Relaxed crystal structures

Sc2Mo3O12 (Pbcn), relaxed in r2SCAN+U:
{"group": "Pnca", "cell": {"a": 9.689, "b": 13.3, "c": 9.594}, "sites": [["Sc", "8d", 0.4651, 0.3811, 0.2492], ["Mo", "4c", 0.25, 0, 0.4755], ["Mo", "8d", 0.1197, 0.3552, 0.3968], ["O", "8d", 0.0925, 0.14, 0.0784], ["O", "8d", 0.1249, 0.059, 0.3702], ["O", "8d", 0.0144, 0.2612, 0.3225], ["O", "8d", 0.3292, 0.409, 0.0826], ["O", "8d", 0.0776, 0.4724, 0.3229], ["O", "8d", 0.2952, 0.3293, 0.364]]}

MoO3 (Pa-3), relaxed in r2SCAN+U:
{"group": "Pa-3", "cell": {"a": 7.681}, "sites": [["Mo", "8c", 0.2796, 0.2796, 0.2796], ["O", "24d", 0.505, 0.2558, 0.2533]]}

MoO3 (R-3), relaxed in r2SCAN+U:
{"group": "R-3", "cell": {"a": 10.696, "c": 13.093}, "sites": [["Mo", "6c", 0, 0, 0.2203], ["Mo", "18f", 0.0179, 0.4764, 0.2558], ["O", "18f", 0.015, 0.2542, 0.4799], ["O", "18f", 0.0256, 0.2654, 0.9793], ["O", "18f", 0.0448, 0.1628, 0.6681], ["O", "18f", 0.0534, 0.1661, 0.1606]]}

MoO3 (R3c), relaxed in r2SCAN+U:
{"group": "R3c", "cell": {"a": 10.512, "c": 13.307}, "sites": [["Mo", "6a", 0, 0, 0.276], ["Mo", "18b", 0.3699, 0.1776, 0.4064], ["O", "18b", 0.1673, 0.1218, 0.3343], ["O", "18b", -0.002, 0.2103, 0.4973], ["O", "18b", -0.0023, 0.7133, 0.4979], ["O", "18b", 0.8373, 0.9562, 0.6648]]}

MoO3 (P-421c), relaxed in r2SCAN+U:
{"group": "P-42_1c", "cell": {"a": 7.451, "c": 7.696}, "sites": [["Mo", "8e", 0.2661, 0.2721, 0.2893], ["O", "8e", 0.5029, 0.2861, 0.2892], ["O", "8e", 0.2107, 0.5031, 0.2807], ["O", "8e", 0.2172, 0.2181, 0.5035]]}

MoO3 (P213), relaxed in r2SCAN+U:
{"group": "P2_13", "cell": {"a": 5.897}, "sites": [["Mo", "4a", 0.1876, 0.1876, 0.1876], ["O", "12b", 0.2607, 0.086, 0.4596]]}
